Relaxed structures from a DFT study of a regular O atom near the interface of amorphous HfO2 on amorphous InGaZnO4

They can include metastable forms and reference structures, such as a clean host or a free molecule. Learned potentials proposed many of the starting structures, and made any amorphous part.

A reaction's end (Ga20HHf40In20O160Zn20, charge +1), relaxed in r2SCAN:
261
Lattice="11 0 0 0 11 0 0 0 26.3517" pbc="T T T"
O 7.909 1.012 0.051
O 6.087 8.362 0.093
In 1.744 9.277 0.27
O 4.417 5.685 0.442
O 5.199 0.065 0.471
Ga 0.877 4.32 0.731
O 3.473 8.242 0.678
In 9.545 2.14 0.911
O 10.363 5.559 0.868
Zn 5.252 2.006 1.017
O 0.221 7.93 1.127
O 7.629 9.761 1.527
Zn 6.989 7.477 1.604
O 7.192 5.404 1.687
In 4.86 9.556 1.838
In 1.89 1.028 1.921
In 9.702 9.552 1.864
O 0.753 10.276 1.853
O 0.768 2.834 2.001
O 1.851 5.364 1.982
Zn 7.282 0.583 2.067
O 3.668 2.142 2.2
Ga 9.004 5.493 2.237
In 3.656 6.582 2.22
O 8.8 7.443 2.292
O 6.648 2.412 2.358
Ga 0.672 6.765 2.497
O 9.275 0.819 2.633
O 9.231 3.642 2.651
O 5.377 7.737 2.786
O 3.208 10.434 2.836
Zn 2.955 3.754 2.917
Zn 6.196 4.201 2.919
O 2.004 7.827 3.134
O 5.851 10.857 3.397
O 4.504 4.88 3.466
O 10.463 5.921 3.638
Ga 1.616 9.613 3.587
Zn 4.232 0.924 3.722
In 0.107 3.838 3.801
Zn 8.139 2.455 3.869
O 10.339 9.287 3.927
O 1.222 0.626 4.089
O 7.66 6.004 4.53
In 9.123 7.608 4.514
In 10.185 0.381 4.587
O 1.995 4.013 4.594
In 5.794 7.213 4.771
Ga 6.834 10.399 4.855
O 6.748 3.302 5.016
O 3.68 6.843 4.954
O 7.3 8.673 4.988
O 8.155 0.714 5.217
O 10.186 2.642 5.199
O 3.725 1.743 5.381
O 2.059 9.45 5.443
In 3.643 4.832 5.56
Ga 7.252 4.831 5.89
In 2.006 0.65 6.09
Zn 5.401 2.195 6.062
Ga 2.997 8.031 6.133
O 5.958 0.116 6.329
O 5.63 5.625 6.329
O 9.917 7.536 6.465
O 10.95 10.758 6.479
O 4.75 8.506 6.72
Zn 0.386 8.817 6.763
Ga 10.613 3.079 6.944
Ga 7.702 1.017 7.081
O 0.055 4.792 7.429
O 8.317 4.927 7.394
O 1.815 7.455 7.402
Ga 4.856 10.18 7.481
O 0.979 1.949 7.603
O 3.262 4.518 7.581
Ga 9.746 6.125 7.582
O 6.428 2.293 7.694
Zn 5.535 6.991 7.729
O 3.12 10.761 7.712
O 9.159 2.201 7.753
O 8.42 10.618 8.043
Zn 1.721 5.635 8.086
In 10.368 0.409 8.403
O 7.167 7.312 8.691
O 0.573 9.568 8.821
In 7.771 3.499 8.913
O 5.71 10.462 9.064
Zn 1.983 2.313 9.175
Ga 4.17 4.569 9.262
O 4.471 6.481 9.256
O 10.217 6.712 9.322
In 7.516 9.238 9.264
Ga 2.346 10.044 9.261
Zn 5.446 1.438 9.461
O 3.89 2.724 9.588
O 6.06 4.516 10.019
O 3.606 8.951 10.02
O 2.364 5.438 10.108
Ga 10.856 8.376 10.053
O 2.122 0.515 10.292
O 7.139 1.993 10.258
O 10.083 0.959 10.353
In 6.279 6.639 10.543
Ga 3.11 7.184 10.531
O 8.969 4.014 10.594
O 9.232 9.069 10.588
Ga 9.573 5.741 10.768
O 1.288 2.817 10.946
O 1.348 7.941 11.056
O 6.432 8.797 11.1
Ga 4.88 9.896 11.118
O 4.998 0.726 11.334
In 8.324 0.715 11.329
Zn 0.609 0.631 11.541
In 3.325 1.894 11.613
Ga 1.644 4.473 11.622
O 8.127 6.482 11.62
Zn 6.738 3.384 11.676
O 10.946 5.286 11.906
O 4.501 6.793 11.886
O 3.396 3.971 12.213
In 9.849 3.288 12.451
In 8.522 8.489 12.533
O 0.212 9.968 12.536
O 4.198 9.477 12.815
O 7.895 2.223 12.862
Ga 4.407 5.281 12.891
Ga 1.004 8.366 12.936
O 7.952 10.532 12.941
O 10.676 1.534 13.104
O 6.144 4.563 13.148
O 2.515 1.077 13.344
O 1.967 6.736 13.404
O 10.332 7.537 13.376
Zn 5.49 8.299 13.471
O 0.999 3.93 13.615
Zn 7.686 5.838 13.663
O 7.181 7.656 13.876
Zn 10.194 10.727 13.924
O 9.251 4.678 13.968
Hf 0.175 5.789 14.12
Zn 3.226 10.418 14.152
Hf 7.279 0.979 14.514
Hf 1.249 2.122 14.501
O 4.236 5.54 14.733
O 1.821 8.916 14.723
O 5.481 2.178 14.826
Hf 2.958 7.217 15.208
Hf 5.596 4.145 15.311
O 4.71 8.235 15.342
O 8.814 10.837 15.304
O 0.528 0.325 15.508
O 10.623 2.711 15.677
O 6.018 10.828 15.71
O 8.104 2.325 15.762
O 1.639 5.776 15.766
O 2.592 2.587 15.934
O 7.185 5.173 15.906
O 10.172 5.973 15.926
Hf 9.204 4.166 16.079
O 3.268 10.82 16.074
Hf 9.778 1.085 16.53
Hf 4.499 1.356 16.51
Hf 5.851 9.094 16.728
Hf 1.32 9.807 16.714
O 4.844 3.629 17.034
O 7.527 8.08 16.96
O 2.453 7.894 17.146
O 10.838 8.256 17.113
Hf 0.626 6.399 17.417
O 0.141 4.244 17.52
Hf 2.023 3.416 17.695
H 4.548 6.433 17.736
O 10.51 10.625 17.795
O 8.616 4.621 17.921
Hf 7.174 6.066 17.942
O 5.111 7.209 17.868
O 5.848 1.319 18.03
Hf 9.118 8.817 18.126
O 9.377 1.977 18.299
O 3.454 2.054 18.353
O 2.235 10.278 18.399
O 5.156 9.733 18.539
O 8.003 10.46 18.517
O 2.279 5.274 18.592
O 1.043 2.188 18.916
Hf 5.295 3.087 19.105
O 6.061 4.96 19.065
Hf 3.477 8.521 19.067
Hf 10.088 3.713 19.244
O 8.32 7.172 19.166
O 10.681 6.024 19.292
Hf 9.718 0.42 19.667
O 1.604 7.829 19.722
Hf 6.358 0.185 19.774
Hf 2.572 0.811 19.774
O 10.007 9.108 19.945
O 6.902 2.372 20.162
O 4.611 1.214 20.43
O 8.737 4.654 20.45
Hf 1.457 5.834 20.407
O 4.195 7.416 20.603
O 3.081 9.888 20.636
O 0.578 0.186 20.663
O 9.759 2.197 20.777
O 4.325 3.851 20.761
O 0.516 4.09 20.804
O 8.149 0.119 20.935
Hf 9.31 6.526 20.918
Hf 0.745 9.143 21.112
O 6.025 9.827 21.444
O 2.348 2.017 21.455
Hf 7.629 3.476 21.683
Hf 4.598 5.683 21.749
O 0.152 7.017 21.755
O 8.009 7.75 21.84
Hf 0.443 2.257 21.896
O 6.542 5.2 22.097
O 2.511 5.881 22.095
Hf 4.2 2.299 22.333
Hf 4.207 9.212 22.3
Hf 7.956 9.7 22.383
O 2.107 8.667 22.614
O 10.134 9.515 22.58
O 8.948 5.509 22.825
O 4.076 0.189 22.858
O 6.219 2.425 22.878
O 5.096 7.344 23.089
O 4.163 4.253 23.243
O 8.763 2.831 23.258
O 0.635 0.794 23.464
Hf 7.27 6.66 23.521
Hf 1.523 6.966 23.519
O 0.447 3.378 23.559
O 8.538 0.053 24.004
O 7.276 8.698 24.086
O 3.309 2.084 24.319
Hf 9.71 4.366 24.364
Hf 10.424 10.401 24.402
O 3.999 9.231 24.516
O 6.145 0.277 24.569
Hf 7.351 1.951 24.57
O 0.081 5.996 24.604
O 2.957 6.33 24.736
O 5.907 5.779 24.846
Hf 4.147 0.213 24.902
O 0.625 8.596 24.907
Hf 1.231 2.025 25.022
Hf 4.018 4.306 25.225
O 8.495 6.304 25.215
Hf 4.613 7.382 25.334
O 8.25 3.565 25.613
O 5.584 3.041 25.75
Hf 7.289 9.984 25.78
O 10.814 0.769 25.932
O 10.76 3.297 25.941
Hf 10.142 7.237 25.886
O 9.309 9.217 25.908
O 2.275 3.658 26.036
O 2.396 0.347 26.123
Zn 6.863 4.793 26.243

A reaction's end (Ga20HHf40In20O160Zn20, charge +1), relaxed in r2SCAN:
261
Lattice="11 0 0 0 11 0 0 0 26.3517" pbc="T T T"
O 7.893 1.038 0.057
O 6.073 8.393 0.104
In 1.734 9.309 0.25
O 4.398 5.709 0.436
O 5.186 0.086 0.465
Ga 0.885 4.341 0.72
O 3.455 8.266 0.665
In 9.541 2.168 0.9
O 10.381 5.592 0.874
Zn 5.238 2.026 1.002
O 0.218 7.959 1.123
O 7.636 9.782 1.531
Zn 6.986 7.506 1.607
O 7.189 5.434 1.695
In 4.847 9.572 1.827
In 1.885 1.045 1.915
In 9.702 9.563 1.864
O 0.746 10.298 1.851
O 0.759 2.848 1.987
O 1.852 5.373 1.987
Zn 7.275 0.602 2.068
O 3.662 2.158 2.198
Ga 9.006 5.518 2.23
In 3.65 6.602 2.209
O 8.796 7.463 2.308
O 6.631 2.43 2.35
Ga 0.665 6.776 2.484
O 9.261 0.862 2.648
O 9.23 3.669 2.643
O 5.365 7.756 2.789
O 3.202 10.45 2.835
Zn 2.956 3.777 2.906
Zn 6.195 4.217 2.906
O 1.998 7.838 3.13
O 5.848 10.869 3.396
O 4.509 4.893 3.468
O 10.465 5.937 3.641
Ga 1.613 9.623 3.584
Zn 4.23 0.941 3.717
Zn 8.145 2.461 3.85
In 0.104 3.851 3.792
O 10.336 9.3 3.931
O 1.22 0.631 4.095
O 7.659 6.004 4.539
In 9.121 7.614 4.52
In 10.185 0.389 4.595
O 1.994 4.005 4.59
In 5.785 7.2 4.765
Ga 6.832 10.393 4.848
O 6.766 3.284 5.025
O 3.669 6.831 4.961
O 7.29 8.667 4.992
O 8.159 0.697 5.228
O 10.186 2.65 5.197
O 3.73 1.743 5.39
O 2.052 9.445 5.445
In 3.643 4.817 5.559
Ga 7.255 4.822 5.891
In 2.009 0.644 6.091
Zn 5.418 2.181 6.057
Ga 2.988 8.022 6.134
O 5.962 0.102 6.332
O 5.629 5.608 6.329
O 9.91 7.536 6.479
O 10.949 10.764 6.498
O 4.746 8.485 6.722
Zn 0.378 8.822 6.765
Ga 10.617 3.075 6.941
Ga 7.716 0.997 7.082
O 0.055 4.786 7.434
O 8.318 4.913 7.4
O 1.812 7.455 7.416
Ga 4.859 10.159 7.474
O 0.98 1.945 7.609
O 3.26 4.505 7.584
Ga 9.744 6.118 7.588
O 6.44 2.271 7.7
Zn 5.539 6.973 7.728
O 3.125 10.75 7.711
O 9.172 2.189 7.763
Zn 1.724 5.627 8.08
O 8.435 10.614 8.068
In 10.376 0.413 8.439
O 7.177 7.284 8.694
O 0.568 9.558 8.834
In 7.78 3.48 8.915
O 5.72 10.424 9.057
Zn 1.996 2.295 9.167
Ga 4.171 4.546 9.265
O 4.487 6.451 9.258
O 10.221 6.689 9.337
In 7.537 9.209 9.256
Ga 2.349 10.017 9.25
Zn 5.472 1.41 9.437
O 3.905 2.692 9.564
O 6.07 4.489 10.038
O 3.614 8.92 9.995
O 2.374 5.407 10.114
Ga 10.868 8.351 10.059
O 2.122 0.482 10.29
O 7.152 1.97 10.261
O 10.063 0.95 10.408
Ga 3.121 7.159 10.521
O 8.963 3.989 10.611
In 6.303 6.613 10.551
O 9.246 9.051 10.6
Ga 9.591 5.711 10.785
O 1.305 2.768 10.953
O 1.361 7.913 11.062
O 6.466 8.785 11.101
Ga 4.897 9.862 11.086
O 5.035 0.689 11.312
In 8.28 0.672 11.355
Zn 0.612 0.618 11.557
In 3.357 1.846 11.572
Ga 1.662 4.426 11.631
O 8.146 6.447 11.643
Zn 6.748 3.369 11.677
O 10.958 5.224 11.915
O 4.516 6.776 11.872
O 3.442 3.925 12.17
In 9.832 3.242 12.454
In 8.552 8.467 12.541
O 0.244 9.954 12.556
O 4.21 9.432 12.773
O 7.872 2.193 12.888
Ga 4.38 5.271 12.868
Ga 1.024 8.329 12.943
O 8.034 10.52 13.019
O 10.723 1.553 13.199
O 6.134 4.555 13.161
O 2.601 1.025 13.324
O 1.989 6.691 13.421
O 10.357 7.491 13.367
Zn 5.507 8.275 13.463
O 1.111 3.915 13.605
Zn 7.786 5.842 13.733
O 7.204 7.65 13.872
O 9.338 4.612 14.005
Zn 10.243 10.708 13.955
Hf 0.2 5.737 14.13
Zn 3.253 10.337 14.132
Hf 1.377 2.114 14.462
Hf 7.391 0.953 14.612
O 4.222 5.522 14.711
O 1.826 8.867 14.715
O 5.614 2.259 15.073
Hf 5.684 4.237 15.226
Hf 2.966 7.172 15.239
O 4.706 8.215 15.306
O 8.927 10.858 15.387
O 0.631 0.318 15.512
O 8.386 2.347 15.714
O 7.293 5.184 15.745
O 6.057 10.829 15.714
O 1.631 5.692 15.807
O 2.818 2.575 15.861
O 0.027 2.786 15.936
O 10.177 6.005 15.925
O 3.312 10.722 16.047
Hf 9.203 4.237 16.201
Hf 4.488 1.25 16.528
Hf 9.954 1.137 16.571
Hf 1.32 9.754 16.707
Hf 5.853 9.02 16.753
O 7.543 8.035 16.948
O 2.416 7.864 17.125
O 10.818 8.262 17.116
O 5.04 4.331 17.243
Hf 0.603 6.416 17.439
Hf 1.741 3.313 17.498
H 4.384 5.013 17.476
O 10.896 4.341 17.657
O 10.487 10.604 17.816
O 5.113 7.373 17.881
O 5.852 1.513 18.01
O 8.309 4.609 17.962
Hf 6.874 6.166 18.146
Hf 9.082 8.789 18.137
O 9.329 1.984 18.306
O 3.451 2.248 18.28
O 2.255 10.269 18.353
O 2.159 5.129 18.528
O 5.119 9.919 18.484
O 7.972 10.424 18.538
O 0.998 1.973 18.698
Hf 3.562 8.495 19
Hf 5.219 3.164 19.207
O 8.165 7.208 19.225
Hf 9.855 3.765 19.318
O 10.61 6.128 19.322
O 5.851 5.218 19.578
Hf 6.343 0.235 19.743
Hf 9.707 0.422 19.656
Hf 2.564 0.828 19.702
O 1.684 7.768 19.677
O 10.009 8.993 19.958
O 6.861 2.468 20.178
O 4.583 1.275 20.365
Hf 1.418 5.767 20.365
O 8.641 4.763 20.527
O 0.55 0.168 20.628
O 4.288 7.565 20.626
O 3.033 9.913 20.605
O 0.448 4.039 20.72
O 9.711 2.203 20.782
O 4.177 3.818 20.807
O 8.136 0.157 20.915
Hf 9.294 6.652 20.946
Hf 0.814 9.12 21.044
O 2.294 1.998 21.395
O 6.008 9.912 21.412
Hf 4.682 5.714 21.595
Hf 7.563 3.519 21.75
O 0.188 7.021 21.747
Hf 0.407 2.241 21.891
O 7.942 7.813 21.857
O 2.567 5.926 21.985
O 6.533 5.199 22.242
Hf 4.141 2.323 22.347
Hf 4.207 9.217 22.252
Hf 7.933 9.765 22.391
O 2.109 8.679 22.595
O 10.098 9.543 22.564
O 4.053 0.211 22.836
O 6.176 2.419 22.878
O 8.975 5.616 22.853
O 5.104 7.365 23.07
O 4.169 4.285 23.219
O 8.721 2.891 23.285
O 0.625 0.81 23.454
O 0.423 3.397 23.528
Hf 1.551 6.959 23.463
Hf 7.261 6.712 23.553
O 8.528 0.096 24.006
O 7.258 8.748 24.102
O 3.278 2.104 24.301
Hf 9.702 4.415 24.372
Hf 10.412 10.412 24.379
O 3.988 9.249 24.497
O 6.131 0.301 24.569
Hf 7.311 1.992 24.6
O 0.109 6.017 24.597
O 2.971 6.33 24.702
Hf 4.133 0.222 24.876
O 5.909 5.826 24.877
O 0.629 8.62 24.884
Hf 1.214 2.051 25.013
Hf 4.014 4.345 25.188
O 8.504 6.332 25.245
Hf 4.601 7.41 25.322
O 8.253 3.596 25.644
O 5.583 3.057 25.728
Hf 7.282 10.013 25.786
O 10.799 0.799 25.92
O 10.759 3.333 25.927
Hf 10.165 7.268 25.867
O 9.309 9.239 25.899
O 2.273 3.682 26.014
O 2.386 0.374 26.111
Zn 6.863 4.828 26.252

A reaction's end (Ga20HHf40In20O160Zn20, charge +1), relaxed in HSE06:
261
Lattice="11 0 0 0 11 0 0 0 26.3517" pbc="T T T"
O 7.947 1.05 0.049
O 6.087 8.39 0.098
In 1.732 9.293 0.28
O 4.386 5.727 0.437
O 5.205 0.083 0.494
Ga 0.846 4.307 0.731
O 3.46 8.272 0.674
In 9.608 2.079 0.949
O 10.364 5.567 0.858
Zn 5.231 2.022 1.045
O 0.196 7.941 1.133
O 7.67 9.777 1.504
Zn 6.97 7.447 1.588
O 7.188 5.385 1.671
In 4.857 9.559 1.831
In 1.89 1.017 1.939
In 9.703 9.516 1.883
O 0.747 10.272 1.869
O 0.742 2.809 1.995
O 1.835 5.354 1.975
Zn 7.28 0.586 2.057
O 3.639 2.138 2.228
Ga 8.999 5.481 2.218
In 3.636 6.596 2.208
O 8.776 7.424 2.3
O 6.618 2.397 2.404
Ga 0.655 6.753 2.483
O 9.233 3.639 2.645
O 9.267 0.824 2.667
O 5.36 7.736 2.772
O 3.209 10.424 2.831
Zn 2.954 3.769 2.918
Zn 6.198 4.205 2.937
O 1.991 7.816 3.113
O 5.858 10.829 3.397
O 4.496 4.899 3.466
O 10.455 5.908 3.623
Ga 1.634 9.604 3.582
Zn 4.24 0.909 3.726
In 0.098 3.834 3.8
Zn 8.142 2.445 3.874
O 10.294 9.269 3.933
O 1.212 0.6 4.098
O 7.639 5.989 4.532
In 9.095 7.586 4.513
In 10.181 0.354 4.596
O 1.984 4.025 4.588
In 5.782 7.197 4.747
Ga 6.833 10.38 4.861
O 6.752 3.294 5.036
O 3.678 6.863 4.952
O 7.275 8.649 4.985
O 8.159 0.683 5.234
O 10.194 2.632 5.194
O 3.726 1.693 5.398
O 2.048 9.436 5.432
In 3.615 4.869 5.549
Ga 7.232 4.829 5.902
In 2.001 0.625 6.089
Zn 5.405 2.176 6.068
Ga 2.994 8.038 6.141
O 5.961 0.097 6.333
O 5.616 5.636 6.313
O 9.901 7.495 6.452
O 10.943 10.736 6.483
O 4.731 8.506 6.733
Zn 0.367 8.787 6.752
Ga 10.611 3.051 6.942
Ga 7.7 0.993 7.089
O 0.041 4.764 7.431
O 8.295 4.914 7.407
O 1.799 7.434 7.376
Ga 4.849 10.176 7.484
O 0.974 1.923 7.593
O 3.269 4.527 7.561
Ga 9.737 6.096 7.58
O 6.436 2.268 7.704
Zn 5.522 6.992 7.727
O 3.105 10.732 7.708
O 9.158 2.183 7.757
Zn 1.712 5.619 8.078
O 8.411 10.602 8.06
In 10.356 0.38 8.398
O 7.14 7.325 8.703
O 0.564 9.546 8.823
In 7.768 3.475 8.919
O 5.702 10.451 9.062
Zn 1.988 2.285 9.163
Ga 4.168 4.566 9.25
O 4.461 6.47 9.256
O 10.194 6.684 9.322
In 7.503 9.235 9.281
Ga 2.333 10.031 9.261
Zn 5.445 1.429 9.475
O 3.887 2.73 9.58
O 6.061 4.518 10.007
Ga 10.846 8.347 10.043
O 3.584 8.945 10.037
O 2.354 5.434 10.1
O 2.115 0.506 10.28
O 10.072 0.919 10.34
O 7.135 1.989 10.275
In 6.264 6.639 10.537
Ga 3.104 7.172 10.534
O 8.945 3.998 10.622
O 9.225 9.032 10.585
Ga 9.551 5.726 10.775
O 1.299 2.806 10.935
O 1.334 7.925 11.05
O 6.416 8.795 11.1
Ga 4.863 9.888 11.126
O 4.959 0.718 11.323
In 8.338 0.747 11.348
Zn 0.602 0.634 11.531
In 3.309 1.9 11.603
Ga 1.633 4.463 11.603
O 8.105 6.474 11.613
Zn 6.753 3.407 11.675
O 10.936 5.271 11.899
O 4.492 6.777 11.875
O 3.379 3.971 12.213
In 9.839 3.304 12.486
In 8.521 8.491 12.521
O 0.225 9.973 12.541
O 4.206 9.482 12.83
O 7.897 2.231 12.875
Ga 4.392 5.277 12.891
Ga 0.993 8.364 12.925
O 7.963 10.539 12.928
O 10.675 1.549 13.095
O 6.128 4.566 13.159
O 2.51 1.096 13.337
O 1.959 6.755 13.407
O 10.326 7.537 13.359
Zn 5.506 8.325 13.496
O 0.986 3.938 13.617
Zn 7.67 5.848 13.655
O 7.198 7.673 13.868
Zn 10.21 10.739 13.926
O 9.244 4.694 13.971
Hf 0.178 5.798 14.115
Zn 3.209 10.434 14.146
Hf 7.282 0.979 14.522
Hf 1.246 2.131 14.503
O 4.229 5.547 14.729
O 1.817 8.925 14.73
O 5.487 2.183 14.844
Hf 2.957 7.238 15.209
Hf 5.581 4.15 15.318
O 8.817 10.846 15.299
O 4.723 8.232 15.358
O 0.529 0.336 15.51
O 10.614 2.717 15.665
O 6.021 10.831 15.718
O 8.11 2.322 15.765
O 1.641 5.801 15.757
O 2.581 2.588 15.941
O 7.176 5.164 15.917
O 10.182 5.968 15.92
Hf 9.2 4.167 16.07
O 3.266 10.833 16.074
Hf 9.781 1.09 16.526
Hf 4.503 1.359 16.524
Hf 5.859 9.098 16.743
Hf 1.333 9.813 16.72
O 4.819 3.62 17.033
O 7.538 8.087 16.973
O 2.461 7.909 17.148
O 10.846 8.256 17.121
Hf 0.628 6.394 17.409
O 0.168 4.243 17.515
Hf 2.046 3.423 17.705
H 4.575 6.452 17.752
O 10.514 10.628 17.787
O 8.648 4.64 17.911
Hf 7.199 6.071 17.941
O 5.128 7.23 17.885
O 5.858 1.329 18.043
Hf 9.132 8.827 18.13
O 9.398 1.981 18.291
O 3.466 2.051 18.359
O 2.245 10.283 18.408
O 5.16 9.747 18.541
O 8.013 10.467 18.523
O 2.281 5.289 18.59
O 1.068 2.205 18.929
O 6.077 4.95 19.022
Hf 5.303 3.089 19.111
Hf 3.482 8.531 19.078
Hf 10.112 3.712 19.239
O 8.342 7.182 19.173
O 10.693 6.026 19.294
Hf 9.73 0.422 19.664
O 1.61 7.843 19.73
Hf 6.369 0.198 19.78
Hf 2.581 0.818 19.784
O 10.017 9.143 19.945
O 6.904 2.387 20.181
O 4.62 1.229 20.439
O 8.746 4.649 20.434
Hf 1.461 5.849 20.403
O 4.185 7.406 20.603
O 3.098 9.898 20.643
O 0.596 0.194 20.665
O 9.796 2.194 20.75
O 4.35 3.868 20.771
O 0.521 4.103 20.811
O 8.159 0.127 20.936
Hf 9.315 6.516 20.914
Hf 0.75 9.153 21.112
O 6.039 9.834 21.446
O 2.361 2.024 21.467
Hf 7.627 3.512 21.692
O 0.153 7.027 21.748
Hf 4.585 5.697 21.777
Hf 0.452 2.267 21.895
O 8.032 7.751 21.851
O 6.534 5.23 22.096
O 2.501 5.883 22.1
Hf 4.212 2.311 22.342
Hf 4.216 9.236 22.311
Hf 7.967 9.699 22.374
O 2.111 8.679 22.614
O 10.144 9.52 22.584
O 8.925 5.485 22.808
O 4.105 0.209 22.874
O 6.238 2.455 22.9
O 5.093 7.368 23.09
O 8.812 2.809 23.205
O 4.157 4.256 23.255
O 0.634 0.803 23.468
Hf 7.265 6.675 23.525
Hf 1.523 6.98 23.511
O 0.46 3.378 23.569
O 8.548 0.061 24.001
O 7.271 8.72 24.078
O 3.301 2.085 24.33
Hf 9.713 4.366 24.338
Hf 10.437 10.399 24.4
Hf 7.416 1.934 24.532
O 4.009 9.257 24.515
O 6.158 0.304 24.599
O 0.08 6.003 24.587
O 2.958 6.355 24.727
Hf 4.161 0.232 24.92
O 5.898 5.82 24.856
O 0.639 8.605 24.916
Hf 1.232 2.027 25.022
Hf 3.983 4.338 25.234
O 8.508 6.345 25.186
Hf 4.607 7.409 25.338
O 8.194 3.611 25.491
O 5.519 3.103 25.819
Hf 7.31 9.994 25.777
O 10.839 0.75 25.937
O 10.717 3.28 25.946
Hf 10.147 7.244 25.868
O 9.319 9.218 25.881
O 2.241 3.672 26.03
O 2.405 0.346 26.142
Zn 6.811 4.755 26.237
